Relaxed structures: Fm-3m LiF(100) on Fd-3m Si(110)

8 cells of LiF(100) on 3 of Si(110), with [011] along [001]; the film is strained by +2.7% and −3.2% in the plane and +0.3% along its normal. The learned potential PET-MAD placed the film on the substrate, for up to three pairs of terminations. DFT then relaxed up to 6 Å on each side of the interface, with the rest of the substrate held and the rest of the film rigid, and the same atoms of each slab alone.

The interface (72 F, 6 H, 72 Li and 72 Si atoms), relaxed in r2SCAN+rVV10:
222
Lattice="0 5.431 0 -11.5209 0 0 0 0 56" pbc="T T F"
H -11.513 2.223 7.345
H -7.673 2.223 7.345
H -3.832 2.223 7.345
H -9.589 4.58 7.345
H -5.749 4.58 7.345
H -1.909 4.58 7.345
Si -9.593 0.02 8.56
Si -5.753 0.02 8.56
Si -1.913 0.02 8.56
Si -11.513 1.355 8.561
Si -7.672 1.355 8.561
Si -3.832 1.355 8.561
Si -11.515 2.723 10.461
Si -7.675 2.723 10.461
Si -3.834 2.723 10.461
Si -9.594 4.077 10.459
Si -5.754 4.077 10.459
Si -1.914 4.077 10.459
Si -9.599 0.004 12.374
Si -5.758 0.004 12.374
Si -1.918 0.004 12.374
Si -11.517 1.359 12.373
Si -7.677 1.359 12.373
Si -3.836 1.359 12.373
Si -7.681 2.716 14.288
Si -3.84 2.716 14.288
Si 0 2.716 14.288
Si -9.601 4.073 14.288
Si -5.76 4.073 14.288
Si -1.92 4.073 14.288
Si -9.601 0 16.208
Si -5.76 0 16.208
Si -1.92 0 16.208
Si -7.681 1.358 16.208
Si -3.84 1.358 16.208
Si 0 1.358 16.208
Si -7.681 2.716 18.128
Si -3.84 2.716 18.128
Si 0 2.716 18.128
Si -9.601 4.073 18.128
Si -5.76 4.073 18.128
Si -1.92 4.073 18.128
Si -9.601 0 20.048
Si -5.76 0 20.048
Si -1.92 0 20.048
Si -7.681 1.358 20.048
Si -3.84 1.358 20.048
Si 0 1.358 20.048
Si -7.681 2.716 21.968
Si -3.84 2.716 21.968
Si 0 2.716 21.968
Si -9.601 4.073 21.968
Si -5.76 4.073 21.968
Si -1.92 4.073 21.968
Si -9.601 0 23.889
Si -5.76 0 23.889
Si -1.92 0 23.889
Si -7.681 1.358 23.889
Si -3.84 1.358 23.889
Si 0 1.358 23.889
Si -7.68 2.69 25.832
Si -3.843 2.728 25.785
Si -0.008 2.727 25.81
Si -9.597 4.074 25.833
Si -5.772 4.066 25.808
Si -1.928 4.087 25.827
Si -3.872 1.353 27.708
Si -0.021 1.412 27.75
Si -5.752 5.388 27.739
Si -1.924 0.036 27.756
Si -9.626 0.069 27.75
Si -7.673 1.357 27.789
Si -4.018 3.112 29.22
Si -9.643 3.685 29.178
Si -1.865 3.959 29.576
Si -7.633 2.727 29.679
Si -0.021 2.506 29.823
Si -5.877 4.312 29.843
F -1.905 4.743 31.105
Li -11.422 0.282 32.402
Li -3.091 0.191 32.512
Li -5.867 0.101 32.552
F -4.429 1.465 32.645
Li -11.375 2.732 32.619
Li -8.627 2.816 32.622
F -10.216 4.23 32.617
Li -8.636 0.121 32.702
F -10.041 1.471 32.726
F -1.528 1.577 32.659
Li -3.104 2.727 32.705
Li -5.865 2.827 32.685
F -4.298 4.167 32.724
F -7.235 1.456 32.756
F -7.279 4.184 32.759
F -2.889 0.102 34.599
F -0.103 0.108 34.6
Li -1.489 1.476 34.598
F -2.901 2.852 34.639
F -0.087 2.868 34.602
Li -10.147 4.207 34.611
Li -4.382 4.2 34.645
F -8.711 0.109 34.695
F -5.799 0.107 34.694
Li -4.41 1.449 34.654
Li -10.112 1.47 34.66
Li -7.249 1.467 34.658
F -8.715 2.841 34.68
F -5.798 2.827 34.688
Li -7.253 4.189 34.669
Li -1.49 4.206 34.831
Li -8.695 0.112 36.649
Li -5.822 0.112 36.649
F -10.157 1.476 36.643
F -4.359 1.471 36.646
F -1.494 1.476 36.638
Li -8.697 2.837 36.639
Li -5.819 2.832 36.648
F -10.161 4.193 36.646
Li -2.944 0.128 36.658
Li -0.047 0.13 36.654
F -7.259 1.474 36.662
Li -2.947 2.821 36.657
Li -0.045 2.826 36.657
F -7.257 4.187 36.665
F -4.356 4.19 36.653
F -1.496 4.193 36.679
F -8.699 0.115 38.643
F -5.819 0.115 38.643
F -2.938 0.115 38.643
F -0.058 0.115 38.643
Li -10.139 1.473 38.643
Li -7.259 1.473 38.643
Li -4.378 1.473 38.643
Li -1.498 1.473 38.643
F -8.699 2.831 38.643
F -5.819 2.831 38.643
F -2.938 2.831 38.643
F -0.058 2.831 38.643
Li -10.139 4.189 38.643
Li -7.259 4.189 38.643
Li -4.378 4.189 38.643
Li -1.498 4.189 38.643
Li -8.699 0.115 40.632
Li -5.819 0.115 40.632
Li -2.938 0.115 40.632
Li -0.058 0.115 40.632
F -10.139 1.473 40.632
F -7.259 1.473 40.632
F -4.378 1.473 40.632
F -1.498 1.473 40.632
Li -8.699 2.831 40.632
Li -5.819 2.831 40.632
Li -2.938 2.831 40.632
Li -0.058 2.831 40.632
F -10.139 4.189 40.632
F -7.259 4.189 40.632
F -4.378 4.189 40.632
F -1.498 4.189 40.632
F -8.699 0.115 42.62
F -5.819 0.115 42.62
F -2.938 0.115 42.62
F -0.058 0.115 42.62
Li -10.139 1.473 42.62
Li -7.259 1.473 42.62
Li -4.378 1.473 42.62
Li -1.498 1.473 42.62
F -8.699 2.831 42.62
F -5.819 2.831 42.62
F -2.938 2.831 42.62
F -0.058 2.831 42.62
Li -10.139 4.189 42.62
Li -7.259 4.189 42.62
Li -4.378 4.189 42.62
Li -1.498 4.189 42.62
Li -8.699 0.115 44.609
Li -5.819 0.115 44.609
Li -2.938 0.115 44.609
Li -0.058 0.115 44.609
F -10.139 1.473 44.609
F -7.259 1.473 44.609
F -4.378 1.473 44.609
F -1.498 1.473 44.609
Li -8.699 2.831 44.609
Li -5.819 2.831 44.609
Li -2.938 2.831 44.609
Li -0.058 2.831 44.609
F -10.139 4.189 44.609
F -7.259 4.189 44.609
F -4.378 4.189 44.609
F -1.498 4.189 44.609
F -8.697 0.115 46.6
F -5.816 0.115 46.6
F -2.936 0.115 46.6
F -0.056 0.115 46.6
Li -10.135 1.475 46.609
Li -7.255 1.475 46.609
Li -4.375 1.475 46.609
Li -1.494 1.475 46.609
F -8.697 2.831 46.6
F -5.816 2.831 46.6
F -2.936 2.831 46.6
F -0.056 2.831 46.6
Li -10.135 4.19 46.609
Li -7.255 4.19 46.609
Li -4.375 4.19 46.609
Li -1.494 4.19 46.609
Li -8.698 0.113 48.545
Li -5.817 0.113 48.545
Li -2.937 0.113 48.545
Li -0.057 0.113 48.545
Li -8.698 2.828 48.545
Li -5.817 2.828 48.545
Li -2.937 2.828 48.545
Li -0.057 2.828 48.545
F -10.134 1.473 48.627
F -7.254 1.473 48.627
F -4.374 1.473 48.627
F -1.494 1.473 48.627
F -10.134 4.189 48.627
F -7.254 4.189 48.627
F -4.374 4.189 48.627
F -1.494 4.189 48.627

The strained slab of Fm-3m LiF(100) alone (72 F and 72 Li atoms), relaxed in r2SCAN+rVV10:
144
Lattice="0 5.431 0 -11.5209 0 0 0 0 30.24" pbc="T T F"
F -10.14 1.416 7.139
F -7.261 1.415 7.139
F -4.38 1.415 7.139
F -1.5 1.417 7.14
F -10.141 4.131 7.139
F -7.261 4.131 7.139
F -4.381 4.131 7.139
F -1.501 4.132 7.139
Li -8.703 0.057 7.198
Li -5.824 0.055 7.198
Li -2.943 0.058 7.199
Li -0.061 0.058 7.199
Li -8.703 2.772 7.199
Li -5.824 2.772 7.198
Li -2.942 2.774 7.198
Li -0.061 2.773 7.199
Li -10.143 1.415 9.145
Li -7.263 1.416 9.142
Li -4.383 1.415 9.139
Li -1.503 1.417 9.141
Li -10.141 4.131 9.142
Li -7.263 4.131 9.142
Li -4.383 4.13 9.141
Li -1.502 4.132 9.141
F -8.701 0.059 9.153
F -5.821 0.058 9.153
F -2.941 0.059 9.153
F -0.06 0.059 9.153
F -8.701 2.774 9.153
F -5.821 2.774 9.153
F -2.941 2.774 9.153
F -0.061 2.774 9.153
Li -8.703 0.06 11.144
Li -5.823 0.059 11.143
Li -2.944 0.061 11.142
Li -0.063 0.059 11.142
F -10.142 1.417 11.142
F -7.262 1.417 11.142
F -4.381 1.417 11.142
F -1.502 1.418 11.142
Li -8.704 2.776 11.143
Li -5.823 2.775 11.142
Li -2.944 2.775 11.141
Li -0.065 2.776 11.141
F -10.142 4.133 11.142
F -7.262 4.133 11.143
F -4.382 4.133 11.142
F -1.501 4.133 11.142
F -8.703 0.061 13.134
F -5.823 0.061 13.134
F -2.943 0.061 13.134
F -0.062 0.061 13.134
Li -10.143 1.418 13.134
Li -7.263 1.418 13.134
Li -4.383 1.418 13.134
Li -1.503 1.418 13.134
F -8.703 2.776 13.134
F -5.823 2.776 13.134
F -2.943 2.776 13.134
F -0.062 2.776 13.134
Li -10.143 4.134 13.134
Li -7.263 4.134 13.134
Li -4.383 4.134 13.134
Li -1.503 4.134 13.134
Li -8.703 0.061 15.123
Li -5.823 0.061 15.123
Li -2.943 0.061 15.123
Li -0.062 0.061 15.123
F -10.143 1.418 15.123
F -7.263 1.418 15.123
F -4.383 1.418 15.123
F -1.503 1.418 15.123
Li -8.703 2.776 15.123
Li -5.823 2.776 15.123
Li -2.943 2.776 15.123
Li -0.062 2.776 15.123
F -10.143 4.134 15.123
F -7.263 4.134 15.123
F -4.383 4.134 15.123
F -1.503 4.134 15.123
F -8.703 0.061 17.111
F -5.823 0.061 17.111
F -2.943 0.061 17.111
F -0.062 0.061 17.111
Li -10.143 1.418 17.111
Li -7.263 1.418 17.111
Li -4.383 1.418 17.111
Li -1.503 1.418 17.111
F -8.703 2.776 17.111
F -5.823 2.776 17.111
F -2.943 2.776 17.111
F -0.062 2.776 17.111
Li -10.143 4.134 17.111
Li -7.263 4.134 17.111
Li -4.383 4.134 17.111
Li -1.503 4.134 17.111
Li -8.703 0.061 19.1
Li -5.823 0.061 19.1
Li -2.943 0.061 19.1
Li -0.062 0.061 19.1
F -10.143 1.418 19.1
F -7.263 1.418 19.1
F -4.383 1.418 19.1
F -1.503 1.418 19.1
Li -8.703 2.776 19.1
Li -5.823 2.776 19.1
Li -2.943 2.776 19.1
Li -0.062 2.776 19.1
F -10.143 4.134 19.1
F -7.263 4.134 19.1
F -4.383 4.134 19.1
F -1.503 4.134 19.1
F -8.701 0.06 21.091
F -5.821 0.06 21.091
F -2.941 0.06 21.091
F -0.06 0.06 21.091
Li -10.14 1.42 21.1
Li -7.259 1.42 21.1
Li -4.379 1.42 21.1
Li -1.499 1.42 21.1
F -8.701 2.776 21.091
F -5.821 2.776 21.091
F -2.941 2.776 21.091
F -0.06 2.776 21.091
Li -10.14 4.135 21.1
Li -7.259 4.135 21.1
Li -4.379 4.135 21.1
Li -1.499 4.135 21.1
Li -8.702 0.058 23.036
Li -5.822 0.058 23.036
Li -2.942 0.058 23.036
Li -0.061 0.058 23.036
Li -8.702 2.773 23.036
Li -5.822 2.773 23.036
Li -2.942 2.773 23.036
Li -0.061 2.773 23.036
F -10.139 1.419 23.118
F -7.259 1.419 23.118
F -4.378 1.419 23.118
F -1.498 1.419 23.118
F -10.139 4.134 23.118
F -7.259 4.134 23.118
F -4.378 4.134 23.118
F -1.498 4.134 23.118
